Relaxed structures: amorphous Fe66B19Si15

A learned potential made each cell by melting and quenching, and DFT then relaxed it at 0 K.

A cell of the glass, with its volume free (B18Fe64Si15), relaxed in r2SCAN:
97
Lattice="10.0754 0 0 0 10.0754 0 0 0 10.0754" pbc="T T T"
Fe 1.224 5.866 0.003
Fe 2.03 1.159 0.144
Fe 1.86 8.628 0.513
B 3.221 2.879 0.628
B 7.671 6.751 0.604
Fe 9.493 7.797 0.69
Fe 6.74 8.659 0.667
Fe 6.943 4.791 0.806
B 2.684 4.519 0.86
Si 9.48 1.205 1.041
Fe 0.847 3.154 1.05
Fe 4.599 1.459 1.125
B 6.296 2.746 1.099
B 3.025 0.031 1.392
Fe 9.418 5.054 1.365
Fe 7.051 0.82 1.555
Fe 4.614 4.161 1.596
Fe 3.187 6.531 1.613
Fe 4.478 8.872 1.847
Fe 5.727 6.563 1.879
B 0.546 8.865 2.078
Fe 1.206 0.672 2.396
Fe 8.07 2.942 2.436
Fe 8.766 9.434 2.467
Fe 1.785 4.893 2.634
Fe 8.002 6.92 2.629
Fe 2.817 2.773 2.72
Fe 0.521 6.932 2.712
B 5.424 0.369 2.849
Si 2.464 8.482 2.893
Si 6.432 4.715 3.219
Fe 6.432 8.655 3.207
Fe 3.474 0.55 3.349
Fe 5.535 2.473 3.282
Fe 0.187 3.136 3.507
Fe 4.087 5.009 3.748
Si 8.746 5.008 3.701
Si 4.497 7.427 3.854
Fe 7.079 0.705 4.07
B 0.705 5.379 4.237
Fe 9.376 0.914 4.296
Fe 0.679 9.015 4.286
Si 1.682 1.517 4.556
Fe 2.32 6.705 4.568
B 5.073 0.586 4.701
Fe 6.749 6.639 4.786
Si 8.208 8.833 4.869
Fe 7.802 2.972 5.006
Fe 9.557 6.919 5.019
Fe 3.869 2.311 5.112
Fe 2.032 3.948 5.068
Fe 5.571 4.133 5.42
B 5.971 1.947 5.451
Fe 3.204 9.603 5.545
Fe 9.741 4.483 5.668
B 3.606 5.121 5.737
Fe 5.727 8.745 5.701
B 1.191 0.141 6.021
Fe 9.961 2.081 6.186
Fe 4.033 7.181 6.303
Fe 7.223 0.382 6.449
Si 1.345 8.03 6.37
Fe 7.481 5.342 6.668
B 6.152 7.046 6.887
Fe 4.793 0.773 6.986
Fe 2.212 1.762 6.958
Fe 2.135 5.841 7.104
Fe 8.045 7.861 7.134
Fe 3.672 3.644 7.227
Si 9.773 6.083 7.229
Fe 6.36 2.89 7.346
Si 1.076 3.786 7.293
Fe 9.723 9.9 7.28
B 4.067 8.947 7.418
Si 5.229 5.229 7.47
Fe 8.842 3.758 7.749
Si 8.244 1.6 7.947
Fe 2.076 9.755 7.993
Fe 6.114 8.838 8.255
Si 2.733 7.538 8.582
Fe 0.306 7.858 8.569
B 7.096 4.489 8.688
Fe 0.297 1.918 8.801
Si 3.826 1.869 8.822
Fe 6.419 6.485 8.964
Fe 2.214 3.639 9.146
Fe 8.744 5.714 9.208
B 8.047 7.79 9.226
Fe 6.21 1.146 9.266
B 0.033 4.083 9.426
Fe 3.799 5.559 9.371
B 0.5 9.861 9.397
Fe 8.458 9.856 9.405
Fe 5.319 3.578 9.457
Fe 4.09 9.704 9.466
Fe 8.173 2.938 9.964
Si 4.685 7.565 10.037

A cell of the glass, with its volume free (B20Fe68Si15), relaxed in r2SCAN:
103
Lattice="10.255 0 0 0 10.255 0 0 0 10.255" pbc="T T T"
Si 8.042 8.055 0.164
Si 3.48 2.655 0.268
Fe 7.702 3.559 0.255
Fe 1.519 4.551 0.373
Fe 3.942 8.527 0.395
Fe 5.705 4.909 0.474
B 4.146 6.334 0.55
B 7.006 1.627 0.721
Si 2.458 0.302 0.839
Fe 0.16 6.583 0.94
Fe 9.234 1.384 1.04
Fe 4.968 0.561 1.056
B 2.469 6.384 1.171
Si 7.972 5.799 1.289
Fe 6.035 7.325 1.306
Fe 9.751 9.137 1.289
Fe 7.275 9.911 1.336
Fe 1.736 8.296 1.38
Fe 1.233 2.371 1.524
Fe 3.468 4.648 1.72
Fe 5.467 2.877 1.817
Fe 9.559 4.132 1.962
B 7.19 4.02 2.329
Fe 3.292 1.845 2.546
Fe 3.66 9.566 2.642
B 8.981 0.184 2.714
Fe 3.901 7.116 2.72
Fe 7.569 1.843 2.753
B 9.615 6.272 2.835
Fe 8.186 8.036 2.782
Fe 0.958 0.013 2.91
B 0.256 8.007 3.008
Fe 5.461 5.212 3.056
Fe 1.512 6.235 3.105
Fe 9.947 2.147 3.431
B 4.163 3.568 3.362
Fe 1.86 3.869 3.369
B 6.327 7.155 3.412
B 2.088 8.405 3.401
B 7.465 9.972 3.471
Si 5.131 1.091 3.634
Fe 7.731 5.646 3.574
B 8.273 3.573 3.717
B 1.715 1.865 3.821
Fe 5.644 9.008 3.904
Fe 6.264 3.229 4.247
Fe 9.864 4.641 4.367
Fe 2.737 0.217 4.606
Si 3.399 5.292 4.574
Fe 9.709 7.062 4.748
Fe 9.146 9.742 4.678
Fe 3.539 2.576 5.001
Fe 5.274 6.681 5.035
Si 3.567 8.255 4.974
Fe 6.808 0.675 5.136
Fe 1.058 8.712 5.121
Fe 7.473 8.036 5.265
Si 0.581 0.82 5.356
Fe 8.728 2.406 5.396
Fe 1.05 3.037 5.549
B 5.414 2.121 5.717
Fe 7.69 4.683 5.735
Fe 1.272 5.576 5.77
Fe 4.477 0.333 6.127
Fe 5.232 4.496 6.119
B 9.759 4.211 6.405
B 9.431 8.341 6.399
Fe 2.919 4.111 6.73
Si 8.276 0.204 6.765
Fe 9.107 6.265 6.936
Fe 5.401 8.512 6.914
Fe 6.958 2.576 6.965
Si 6.616 6.449 6.996
Fe 3.667 6.644 6.968
Fe 2.764 9.065 6.996
Fe 2.259 1.367 7.084
Fe 0.98 7.456 7.251
Si 9.995 2.026 7.448
Fe 0.132 9.921 7.398
Fe 4.542 2.525 7.531
Fe 6.246 0.455 7.758
B 2.007 5.642 7.83
Fe 7.861 8.368 7.927
Fe 0.971 3.846 8.053
Fe 8.652 3.939 8.14
Si 6.23 4.387 8.383
B 2.772 2.884 8.501
B 3.978 8.404 8.546
Fe 4.054 0.388 8.882
Fe 3.756 4.682 9.016
Si 0.038 5.703 8.993
Fe 5.217 6.698 8.987
Fe 8.12 1.419 9.06
Fe 7.79 6.056 9.22
Fe 10.037 8.018 9.187
Fe 1.929 9.319 9.158
Fe 2.521 6.931 9.34
Fe 1.474 1.666 9.425
Fe 6.004 8.894 9.484
Si 10.008 0.061 9.61
Fe 5.661 2.458 9.585
B 6.325 0.558 9.778
Si 9.951 3.179 9.955

A cell of the glass, with its volume free (B18Fe64Si15), relaxed in r2SCAN:
97
Lattice="10.0787 0 0 0 10.0787 0 0 0 10.0787" pbc="T T T"
Fe 2.967 5.117 0.083
B 8.41 0.589 0.272
Si 5.142 6.465 0.314
Fe 10.026 4.986 0.409
Fe 7.352 5.576 0.362
Fe 6.81 2.396 0.484
Fe 3.688 9.878 0.71
Si 2.345 1.6 1.259
B 7.006 7.832 1.323
Fe 6.678 10.059 1.269
Fe 5.35 4.276 1.351
Fe 1.444 6.638 1.446
Fe 1.302 9.4 1.623
Si 0.389 3.084 1.652
Fe 8.943 9.189 1.693
B 2.974 8.194 1.832
Fe 8.798 1.543 1.941
Fe 4.695 1.729 1.988
Si 8.063 4.052 1.976
Fe 8.775 6.699 1.959
Fe 5.014 8.256 1.967
Fe 2.555 3.967 2.195
Fe 3.748 6.225 2.231
Fe 6.214 6.133 2.783
Fe 3.281 0.04 3.185
B 9.844 0.386 3.238
Fe 6.705 2.4 3.183
Fe 10.014 4.914 3.18
B 0.474 6.851 3.203
Fe 1.266 1.706 3.265
B 1.827 5.726 3.292
Si 5.645 9.99 3.405
B 3.224 2.365 3.526
Fe 4.689 3.868 3.514
Fe 7.23 8.202 3.456
Fe 2.266 7.933 3.695
Fe 9.87 8.541 3.795
Fe 9.226 2.78 3.905
B 1.331 9.87 3.935
Fe 7.883 0.425 4.064
Fe 7.404 4.61 4.349
Fe 1.696 3.879 4.548
Fe 3.424 5.683 4.484
Fe 4.772 7.752 4.481
Si 8.788 6.492 4.587
Fe 4.79 1.527 4.746
B 5.428 5.17 4.966
B 5.971 3.248 5.126
Fe 0.972 6.505 5.203
Si 2.388 1.539 5.303
Fe 10.035 0.728 5.394
B 2.946 7.359 5.644
Fe 8.573 8.641 5.648
B 0.211 2.695 5.668
Fe 6.698 6.875 5.748
Fe 6.037 9.587 5.725
Fe 3.936 3.505 5.819
Fe 3.478 9.5 5.781
Si 1.015 8.744 5.851
Fe 8.023 3.021 6.021
Fe 9.912 4.612 6.234
B 7.967 5.337 6.414
Si 7.955 0.677 6.486
Si 2.299 5.264 6.548
Fe 4.44 6.039 6.612
Fe 6.196 4.439 6.833
Fe 5.866 1.939 6.954
Fe 1.672 3.083 7.062
Si 4.966 8.059 7.227
Fe 9.161 6.967 7.293
Fe 1.653 0.49 7.407
Fe 9.595 2.031 7.633
Fe 2.246 7.8 7.578
Si 7.307 8.653 7.574
Si 3.565 1.856 7.734
Fe 9.693 9.436 7.87
Fe 3.755 4.163 8.126
B 7.487 2.735 8.217
Fe 8.451 4.61 8.292
Fe 6.754 6.434 8.273
Fe 3.723 9.66 8.304
B 0.194 3.845 8.413
B 3.254 6.162 8.386
Fe 1.073 5.704 8.549
Fe 7.401 0.728 8.723
Si 5.969 4.132 9.103
B 1.82 9.275 9.149
B 8.945 6.392 9.357
Si 5.285 0.924 9.492
Fe 1.617 2.974 9.528
Fe 5.708 8.593 9.555
Fe 8.143 8.325 9.699
Fe 0.394 0.669 9.836
Fe 9.029 2.761 9.841
Fe 0.39 7.873 9.754
Fe 3.014 7.654 9.925
Fe 4.054 2.821 10.051

A cell of the glass, with its volume free (B20Fe68Si15), relaxed in r2SCAN:
103
Lattice="10.276 0 0 0 10.276 0 0 0 10.276" pbc="T T T"
Si 1.615 7.476 0.041
B 9.405 1.559 0.071
Fe 7.269 1.576 0.196
B 5.135 1.748 0.314
B 7.887 8.79 0.471
B 9.665 4.858 0.617
Fe 1.906 5.086 0.601
Fe 6.256 7.521 0.577
Fe 3.295 0.796 0.669
Fe 10.138 8.754 0.78
Fe 3.969 8.368 0.915
B 2.057 9.378 0.971
Si 1.769 2.557 1.365
Fe 5.934 3.408 1.417
Fe 8.937 2.945 1.45
Fe 7.723 5.278 1.62
B 6.668 9.264 1.64
Fe 8.711 0.233 1.716
B 0.411 4.146 1.874
Fe 10.113 6.412 1.871
Fe 5.457 0.614 2.002
Si 5.373 5.969 1.972
B 7.252 1.783 2.299
Fe 1.696 7.879 2.341
Fe 8.195 8.018 2.397
Fe 0.9 0.393 2.49
Fe 3.69 4.352 2.464
Fe 3.512 1.965 2.84
B 10.108 8.615 2.793
Fe 3.271 9.754 2.783
B 7.558 3.415 2.952
Fe 5.423 8.29 3.086
Fe 1.517 5.355 3.229
Si 3.417 6.731 3.216
Fe 9.291 4.46 3.439
B 8.342 6.232 3.384
Fe 7.064 10.121 3.578
Fe 8.801 1.828 3.719
Fe 1.065 2.878 3.681
Fe 6.594 5.028 3.734
Fe 5.837 2.494 3.82
Fe 10.031 7.056 4.34
Si 1.334 8.876 4.369
Fe 9.291 9.62 4.376
Si 7.401 7.765 4.575
Fe 4.958 0.349 4.721
Fe 2.165 0.693 4.654
B 0.162 1.272 4.771
Fe 3.603 8.647 4.826
Fe 4.992 6.505 4.881
B 7.072 1.305 5.034
Fe 2.914 4.481 5.013
Si 3.713 2.348 5.173
Si 0.396 4.683 5.234
Fe 7.666 3.411 5.319
B 5.551 8.599 5.327
Si 5.287 4.2 5.514
Fe 2.163 6.678 5.486
Fe 8.339 5.697 5.566
B 0.5 8.142 6.098
Fe 7.131 9.765 6.083
Fe 8.785 1.374 6.161
Fe 1.264 2.493 6.304
Fe 0.388 10.196 6.342
Fe 8.782 8.086 6.469
Fe 5.789 1.937 6.562
B 4.108 7.636 6.556
Fe 3.123 0.8 6.832
Fe 6.337 7.178 6.767
Fe 0.177 6.366 6.884
Fe 2.327 8.807 6.865
Fe 4.222 5.676 7.154
Fe 4.979 9.521 7.21
Fe 9.633 4.085 7.317
Si 1.792 4.71 7.258
Fe 3.757 3.277 7.44
Fe 6.531 4.674 7.42
B 8.803 9.908 7.487
Si 7.817 2.744 7.757
Si 8.345 6.197 7.96
B 1.41 0.118 8.072
Fe 7.03 0.631 8.18
Fe 9.981 1.454 8.254
Fe 2.483 6.828 8.316
Fe 0.211 8.602 8.391
Fe 7.37 8.41 8.568
Fe 4.53 1.211 8.705
Si 2.198 1.949 8.824
Si 4.89 7.79 8.791
B 4.762 4.594 8.855
B 3.025 4.808 8.899
Fe 5.974 3.018 9.148
Fe 0.226 5.76 9.169
Fe 2.958 9.501 9.162
Fe 8.798 10.07 9.544
Fe 8.3 4.178 9.556
Fe 0.37 3.21 9.903
Si 6.375 5.427 9.861
Fe 5.661 9.839 10.021
Fe 4.041 6.092 10.142
Fe 0.889 0.497 10.203
Fe 8.589 6.847 10.219
Fe 3.655 3.285 10.263
